Relaxed structures: FrAuCl3

In FrAuCl3, one Au atom in 8 (4-fold site) was replaced by Ni or Zn. All runs used one cell of 40 atoms, in which the atoms and the lattice relaxed.

FrAuCl3 (I4/mmm), relaxed in r2SCAN (our DFT code):
{"group": "I4/mmm", "cell": {"a": 7.576, "c": 11.047}, "sites": [["Au", "2a", 0, 0, 0], ["Au", "2b", 0, 0, 0.5], ["Cl", "4e", 0, 0, 0.2082], ["Cl", "8h", 0.2175, 0.2175, 0.5], ["Fr", "4d", 0, 0.5, 0.25]]}

FrAuCl3 (I4/mmm), relaxed in PBEsol (our DFT code):
{"group": "I4/mmm", "cell": {"a": 7.446, "c": 10.889}, "sites": [["Au", "2a", 0, 0, 0], ["Au", "2b", 0, 0, 0.5], ["Cl", "4e", 0, 0, 0.2101], ["Cl", "8h", 0.2207, 0.2207, 0.5], ["Fr", "4d", 0, 0.5, 0.25]]}

FrAuCl3 (I4/mmm), relaxed in N12 (VASP):
{"group": "I4/mmm", "cell": {"a": 7.652, "c": 11.263}, "sites": [["Au", "2a", 0, 0, 0], ["Au", "2b", 0, 0, 0.5], ["Cl", "4e", 0, 0, 0.2017], ["Cl", "8h", 0.213, 0.213, 0.5], ["Fr", "4d", 0, 0.5, 0.25]]}

FrAuCl3 (I4/mmm), relaxed in r2SCAN+rVV10 (our DFT code):
{"group": "I4/mmm", "cell": {"a": 7.453, "c": 10.845}, "sites": [["Au", "2a", 0, 0, 0], ["Au", "2b", 0, 0, 0.5], ["Cl", "4e", 0, 0, 0.2123], ["Cl", "8h", 0.2213, 0.2213, 0.5], ["Fr", "4d", 0, 0.5, 0.25]]}

FrAuCl3 (I4/mmm), relaxed in HSE06 (our DFT code):
{"group": "I4/mmm", "cell": {"a": 7.72, "c": 11.303}, "sites": [["Au", "2a", 0, 0, 0], ["Au", "2b", 0, 0, 0.5], ["Cl", "4e", 0, 0, 0.2025], ["Cl", "8h", 0.2112, 0.2112, 0.5], ["Fr", "4d", 0, 0.5, 0.25]]}

FrAuCl3 (I4/mmm), relaxed in HSEsol (our DFT code):
{"group": "I4/mmm", "cell": {"a": 7.466, "c": 10.967}, "sites": [["Au", "2a", 0, 0, 0], ["Au", "2b", 0, 0, 0.5], ["Cl", "4e", 0, 0, 0.2078], ["Cl", "8h", 0.2175, 0.2175, 0.5], ["Fr", "4d", 0, 0.5, 0.25]]}

Ni substituting for Au (4-fold site) in FrAuCl3 (I4/mmm), 1 in 8, spin-polarized, relaxed in r2SCAN (our DFT code):
{"group": "I4/mmm", "cell": {"a": 10.687, "c": 21.689}, "sites": [["Au", "2b", 0, 0, 0.5], ["Au", "4c", 0, 0.5, 0], ["Au", "4d", 0, 0.5, 0.25], ["Au", "4e", 0, 0, 0.2412], ["Cl", "4e", 0, 0, 0.1341], ["Cl", "4e", 0, 0, 0.3476], ["Cl", "8g", 0, 0.5, 0.1057], ["Cl", "8i", 0, 0.2083, 0], ["Cl", "8j", 0, 0.2181, 0.5], ["Cl", "16n", 0, 0.2818, 0.2496], ["Fr", "16m", 0.2491, 0.2491, 0.1232], ["Ni", "2a", 0, 0, 0]]}

Ni substituting for Au (4-fold site) in FrAuCl3 (I4/mmm), 1 in 8, spin-polarized, relaxed in PBEsol (our DFT code):
{"group": "I4/mmm", "cell": {"a": 10.455, "c": 21.428}, "sites": [["Au", "2b", 0, 0, 0.5], ["Au", "4c", 0, 0.5, 0], ["Au", "4d", 0, 0.5, 0.25], ["Au", "4e", 0, 0, 0.2427], ["Cl", "4e", 0, 0, 0.1352], ["Cl", "4e", 0, 0, 0.3499], ["Cl", "8g", 0, 0.5, 0.1065], ["Cl", "8i", 0, 0.21, 0], ["Cl", "8j", 0, 0.2224, 0.5], ["Cl", "16n", 0, 0.2774, 0.2499], ["Fr", "16m", 0.2482, 0.2482, 0.1226], ["Ni", "2a", 0, 0, 0]]}

Ni substituting for Au (4-fold site) in FrAuCl3 (I4/mmm), 1 in 8, spin-polarized, relaxed in N12 (VASP):
{"group": "I4/mmm", "cell": {"a": 10.727, "c": 22.143}, "sites": [["Au", "2b", 0, 0, 0.5], ["Au", "4c", 0, 0.5, 0], ["Au", "4d", 0, 0.5, 0.25], ["Au", "4e", 0, 0, 0.245], ["Cl", "4e", 0, 0, 0.1418], ["Cl", "4e", 0, 0, 0.3479], ["Cl", "8g", 0, 0.5, 0.1025], ["Cl", "8i", 0, 0.2037, 0], ["Cl", "8j", 0, 0.2153, 0.5], ["Cl", "16n", 0, 0.2848, 0.2499], ["Fr", "16m", 0.2464, 0.2464, 0.1216], ["Ni", "2a", 0, 0, 0]]}

Ni substituting for Au (4-fold site) in FrAuCl3 (I4/mmm), 1 in 8, spin-polarized, relaxed in r2SCAN+rVV10 (our DFT code):
{"group": "I4/mmm", "cell": {"a": 10.507, "c": 21.316}, "sites": [["Au", "2b", 0, 0, 0.5], ["Au", "4c", 0, 0.5, 0], ["Au", "4d", 0, 0.5, 0.25], ["Au", "4e", 0, 0, 0.2415], ["Cl", "4e", 0, 0, 0.1322], ["Cl", "4e", 0, 0, 0.35], ["Cl", "8g", 0, 0.5, 0.1076], ["Cl", "8i", 0, 0.2122, 0], ["Cl", "8j", 0, 0.2219, 0.5], ["Cl", "16n", 0, 0.2779, 0.2496], ["Fr", "16m", 0.2492, 0.2492, 0.1232], ["Ni", "2a", 0, 0, 0]]}

Ni substituting for Au (4-fold site) in FrAuCl3 (I4/mmm), 1 in 8, spin-polarized, relaxed in HSE06 (our DFT code):
{"group": "I4/mmm", "cell": {"a": 10.895, "c": 22.22}, "sites": [["Au", "2b", 0, 0, 0.5], ["Au", "4c", 0, 0.5, 0], ["Au", "4d", 0, 0.5, 0.25], ["Au", "4e", 0, 0, 0.2422], ["Cl", "4e", 0, 0, 0.1384], ["Cl", "4e", 0, 0, 0.3453], ["Cl", "8g", 0, 0.5, 0.1028], ["Cl", "8i", 0, 0.2029, 0], ["Cl", "8j", 0, 0.2116, 0.5], ["Cl", "16n", 0, 0.2884, 0.2497], ["Fr", "16m", 0.2492, 0.2492, 0.1238], ["Ni", "2a", 0, 0, 0]]}

Ni substituting for Au (4-fold site) in FrAuCl3 (I4/mmm), 1 in 8, spin-polarized, relaxed in HSEsol (our DFT code):
{"group": "I4/mmm", "cell": {"a": 10.532, "c": 21.508}, "sites": [["Au", "2b", 0, 0, 0.5], ["Au", "4c", 0, 0.5, 0], ["Au", "4d", 0, 0.5, 0.25], ["Au", "4e", 0, 0, 0.2417], ["Cl", "4e", 0, 0, 0.1347], ["Cl", "4e", 0, 0, 0.3479], ["Cl", "8g", 0, 0.5, 0.1056], ["Cl", "8i", 0, 0.2089, 0], ["Cl", "8j", 0, 0.2181, 0.5], ["Cl", "16n", 0, 0.2818, 0.2495], ["Fr", "16m", 0.2491, 0.2491, 0.1234], ["Ni", "2a", 0, 0, 0]]}

Zn substituting for Au (4-fold site) in FrAuCl3 (I4/mmm), 1 in 8, spin-polarized, relaxed in r2SCAN (our DFT code):
{"group": "I4/mmm", "cell": {"a": 10.646, "c": 21.829}, "sites": [["Au", "2b", 0, 0, 0.5], ["Au", "4c", 0, 0.5, 0], ["Au", "4d", 0, 0.5, 0.25], ["Au", "4e", 0, 0, 0.2442], ["Cl", "4e", 0, 0, 0.1379], ["Cl", "4e", 0, 0, 0.3499], ["Cl", "8g", 0, 0.5, 0.1055], ["Cl", "8i", 0, 0.2197, 0], ["Cl", "8j", 0, 0.219, 0.5], ["Cl", "16n", 0, 0.281, 0.2497], ["Fr", "16m", 0.2487, 0.2487, 0.1236], ["Zn", "2a", 0, 0, 0]]}

Zn substituting for Au (4-fold site) in FrAuCl3 (I4/mmm), 1 in 8, spin-polarized, relaxed in PBEsol (our DFT code):
{"group": "I4/mmm", "cell": {"a": 10.46, "c": 21.521}, "sites": [["Au", "2b", 0, 0, 0.5], ["Au", "4c", 0, 0.5, 0], ["Au", "4d", 0, 0.5, 0.25], ["Au", "4e", 0, 0, 0.2443], ["Cl", "4e", 0, 0, 0.1374], ["Cl", "4e", 0, 0, 0.3508], ["Cl", "8g", 0, 0.5, 0.1065], ["Cl", "8i", 0, 0.2223, 0], ["Cl", "8j", 0, 0.2222, 0.5], ["Cl", "16n", 0, 0.2779, 0.2498], ["Fr", "16m", 0.249, 0.249, 0.1237], ["Zn", "2a", 0, 0, 0]]}

Zn substituting for Au (4-fold site) in FrAuCl3 (I4/mmm), 1 in 8, spin-polarized, relaxed in N12 (VASP):
{"group": "I4/mmm", "cell": {"a": 10.733, "c": 22.173}, "sites": [["Au", "2b", 0, 0, 0.5], ["Au", "4c", 0, 0.5, 0], ["Au", "4d", 0, 0.5, 0.25], ["Au", "4e", 0, 0, 0.2452], ["Cl", "4e", 0, 0, 0.1421], ["Cl", "4e", 0, 0, 0.3478], ["Cl", "8g", 0, 0.5, 0.1027], ["Cl", "8i", 0, 0.2159, 0], ["Cl", "8j", 0, 0.2148, 0.5], ["Cl", "16n", 0, 0.2851, 0.2498], ["Fr", "16m", 0.2477, 0.2477, 0.1233], ["Zn", "2a", 0, 0, 0]]}

Zn substituting for Au (4-fold site) in FrAuCl3 (I4/mmm), 1 in 8, spin-polarized, relaxed in r2SCAN+rVV10 (our DFT code):
{"group": "I4/mmm", "cell": {"a": 10.483, "c": 21.436}, "sites": [["Au", "2b", 0, 0, 0.5], ["Au", "4c", 0, 0.5, 0], ["Au", "4d", 0, 0.5, 0.25], ["Au", "4e", 0, 0, 0.2445], ["Cl", "4e", 0, 0, 0.1361], ["Cl", "4e", 0, 0, 0.3523], ["Cl", "8g", 0, 0.5, 0.1076], ["Cl", "8i", 0, 0.223, 0], ["Cl", "8j", 0, 0.2227, 0.5], ["Cl", "16n", 0, 0.2776, 0.2498], ["Fr", "16m", 0.249, 0.249, 0.1238], ["Zn", "2a", 0, 0, 0]]}

Zn substituting for Au (4-fold site) in FrAuCl3 (I4/mmm), 1 in 8, spin-polarized, relaxed in HSE06 (our DFT code):
{"group": "I4/mmm", "cell": {"a": 10.817, "c": 22.322}, "sites": [["Au", "2b", 0, 0, 0.5], ["Au", "4c", 0, 0.5, 0], ["Au", "4d", 0, 0.5, 0.25], ["Au", "4e", 0, 0, 0.2452], ["Cl", "4e", 0, 0, 0.142], ["Cl", "4e", 0, 0, 0.348], ["Cl", "8g", 0, 0.5, 0.1027], ["Cl", "8i", 0, 0.218, 0], ["Cl", "8j", 0, 0.2139, 0.5], ["Cl", "16n", 0, 0.287, 0.2499], ["Fr", "16m", 0.2471, 0.2471, 0.1231], ["Zn", "2a", 0, 0, 0]]}

Zn substituting for Au (4-fold site) in FrAuCl3 (I4/mmm), 1 in 8, spin-polarized, relaxed in HSEsol (our DFT code):
{"group": "I4/mmm", "cell": {"a": 10.476, "c": 21.592}, "sites": [["Au", "2b", 0, 0, 0.5], ["Au", "4c", 0, 0.5, 0], ["Au", "4d", 0, 0.5, 0.25], ["Au", "4e", 0, 0, 0.2448], ["Cl", "4e", 0, 0, 0.1385], ["Cl", "4e", 0, 0, 0.3505], ["Cl", "8g", 0, 0.5, 0.1059], ["Cl", "8i", 0, 0.2234, 0], ["Cl", "8j", 0, 0.2202, 0.5], ["Cl", "16n", 0, 0.2806, 0.2498], ["Fr", "16m", 0.2478, 0.2478, 0.1233], ["Zn", "2a", 0, 0, 0]]}
